Relaxed crystal structures

YZnGa (P63/mmc), relaxed in r2SCAN:
{"group": "P6_3/mmc", "cell": {"a": 4.339, "c": 14.782}, "sites": [["Y", "2a", 0, 0, 0], ["Y", "2b", 0, 0, 0.25], ["Ga", "4f", "1/3", "2/3", 0.124], ["Zn", "4f", "1/3", "2/3", 0.6244]]}

YZnGa (P-6m2), relaxed in r2SCAN:
{"group": "P-6m2", "cell": {"a": 4.383, "c": 7.194}, "sites": [["Y", "1a", 0, 0, 0], ["Y", "1b", 0, 0, 0.5], ["Ga", "2h", "1/3", "2/3", 0.2815], ["Zn", "2i", "2/3", "1/3", 0.2103]]}

TiAuGa (P63/mmc), relaxed in r2SCAN:
{"group": "P6_3/mmc", "cell": {"a": 4.375, "c": 11.9}, "sites": [["Ti", "2a", 0, 0, 0], ["Ti", "2b", 0, 0, 0.25], ["Ga", "4f", "1/3", "2/3", 0.1281], ["Au", "4f", "1/3", "2/3", 0.6197]]}

Ti2Ga (P63/mmc), relaxed in r2SCAN:
{"group": "P6_3/mmc", "cell": {"a": 4.429, "c": 11.606}, "sites": [["Ti", "2a", 0, 0, 0], ["Ti", "2b", 0, 0, 0.25], ["Ga", "4f", "1/3", "2/3", 0.1362], ["Ti", "4f", "1/3", "2/3", 0.5985]]}

TiPtGa (P63/mmc), relaxed in r2SCAN:
{"group": "P6_3/mmc", "cell": {"a": 4.311, "c": 11.561}, "sites": [["Ti", "2a", 0, 0, 0], ["Ti", "2b", 0, 0, 0.25], ["Ga", "4f", "1/3", "2/3", 0.1051], ["Pt", "4f", "1/3", "2/3", 0.6288]]}

TiPtGa (P63/mmc), no spin, relaxed in r2SCAN:
{"group": "P6_3/mmc", "cell": {"a": 4.319, "c": 11.446}, "sites": [["Ti", "2a", 0, 0, 0], ["Ti", "2b", 0, 0, 0.25], ["Ga", "4f", "1/3", "2/3", 0.1066], ["Pt", "4f", "1/3", "2/3", 0.6284]]}

TiRhGa (P63/mmc), relaxed in r2SCAN:
{"group": "P6_3/mmc", "cell": {"a": 4.336, "c": 10.804}, "sites": [["Ti", "2a", 0, 0, 0], ["Ti", "2b", 0, 0, 0.25], ["Ga", "4f", "1/3", "2/3", 0.1212], ["Rh", "4f", "1/3", "2/3", 0.6207]]}

MnPdGa (P63/mmc), relaxed in r2SCAN:
{"group": "P6_3/mmc", "cell": {"a": 4.305, "c": 11.281}, "sites": [["Mn", "2a", 0, 0, 0], ["Mn", "2b", 0, 0, 0.25], ["Ga", "4f", "1/3", "2/3", 0.1155], ["Pd", "4f", "1/3", "2/3", 0.6229]]}

TiVPd2Ga2 (P63/mmc), relaxed in r2SCAN:
{"group": "P6_3/mmc", "cell": {"a": 4.301, "c": 11.408}, "sites": [["V", "2a", 0, 0, 0], ["Ti", "2b", 0, 0, 0.25], ["Ga", "4f", "1/3", "2/3", 0.1067], ["Pd", "4f", "1/3", "2/3", 0.6282]]}
